Relaxed surfaces of GaAlAs2 (R3m)

Miller indices refer to the conventional cell with roughly a = 4.0 Å, c = 19.6 Å. A slab's termination, or an adsorbate's site, needn't be the most stable one. Unless it was free, the lattice is the bulk crystal's, which may come from another functional.

A (11-20) slab with C added as an adsorbate (4 Al, 8 As, 1 C and 4 Ga atoms), relaxed in r2SCAN with the first 8 atoms held:
17
Lattice="6.9475 0 0 -2.3168 6.5513 0 0 0 19.9579" pbc="T T F"
As 2.318 0.813 5.475
As 4.653 4.081 5.486
Al 2.543 3.115 6.21
Ga -2.101 6.394 6.186
Al 3.334 0.092 7.593
Ga 5.668 3.356 7.614
As 5.665 0.892 7.771
As 1.045 4.181 7.783
As 2.26 0.931 9.683
As 4.505 4.131 9.7
Ga 6.893 0.062 9.831
Al 2.123 3.394 9.858
Al 1.514 6.384 11.198
C 1.256 4.417 11.263
Ga 5.726 3.064 11.518
As 5.941 0.727 12.013
As 0.099 4.775 12.638

A (11-20) slab with C added as an adsorbate (4 Al, 8 As, 1 C and 4 Ga atoms), relaxed in r2SCAN with the first 8 atoms held:
17
Lattice="6.9475 0 0 -2.3168 6.5513 0 0 0 19.9579" pbc="T T F"
As 2.318 0.813 5.475
As 4.653 4.081 5.486
Al 2.543 3.115 6.21
Ga -2.101 6.394 6.186
Al 3.334 0.092 7.593
Ga 5.668 3.356 7.614
As 5.665 0.892 7.771
As 1.045 4.181 7.783
As 2.205 0.855 9.683
As 4.54 4.201 9.693
Ga 6.801 0.142 9.833
Al 2.212 3.326 9.858
C 5.502 0.537 11.246
Al 1.413 6.253 11.202
Ga -0.978 3.448 11.51
As 1.277 3.994 12.044
As 4.848 1.581 12.595

A (11-20) slab with C added as an adsorbate (4 Al, 8 As, 1 C and 4 Ga atoms), relaxed in r2SCAN with the first 8 atoms held:
17
Lattice="6.9475 0 0 -2.3168 6.5513 0 0 0 19.9579" pbc="T T F"
As 2.318 0.813 5.475
As 4.653 4.081 5.486
Al 2.543 3.115 6.21
Ga -2.101 6.394 6.186
Al 3.334 0.092 7.593
Ga 5.668 3.356 7.614
As 5.665 0.892 7.771
As 1.045 4.181 7.783
As 2.27 0.917 9.7
As 4.518 4.126 9.71
Ga 6.905 0.046 9.815
Al 2.11 3.4 9.875
Ga -0.857 3.087 11.274
C 1.006 4.252 11.275
Al 1.432 6.303 11.279
As 5.949 0.727 11.966
As 0.124 4.843 12.809

A (11-20) slab with C added as an adsorbate (4 Al, 8 As, 1 C and 4 Ga atoms), relaxed in r2SCAN with the first 8 atoms held:
17
Lattice="6.9475 0 0 -2.3168 6.5513 0 0 0 19.9579" pbc="T T F"
As 2.318 0.813 5.475
As 4.653 4.081 5.486
Al 2.543 3.115 6.21
Ga -2.101 6.394 6.186
Al 3.334 0.092 7.593
Ga 5.668 3.356 7.614
As 5.665 0.892 7.771
As 1.045 4.181 7.783
As 4.403 4.124 9.622
Ga 0.105 0.024 9.688
As 2.313 0.968 9.662
Al 2.028 3.433 9.927
Ga 5.593 3.053 11.451
Al 1.134 6.491 11.579
As 3.68 6.424 11.921
C 4.827 1.305 12.034
As 0.867 4.032 12.057

A (11-20) slab (4 Al, 8 As and 4 Ga atoms), relaxed in r2SCAN with the first 8 atoms held:
16
Lattice="6.9475 0 0 -2.3168 6.5513 0 0 0 19.9579" pbc="T T F"
As 2.318 0.813 5.475
As 4.653 4.081 5.486
Al 2.543 3.115 6.21
Ga -2.101 6.394 6.186
Al 3.334 0.092 7.593
Ga 5.668 3.356 7.614
As 5.665 0.892 7.771
As 1.045 4.181 7.783
As 2.204 0.905 9.675
As 4.508 4.168 9.688
Ga 6.826 0.081 9.844
Al 2.177 3.367 9.863
Ga -0.943 3.117 11.27
Al 1.381 6.389 11.251
As 5.809 0.805 11.973
As 1.159 4.086 11.982
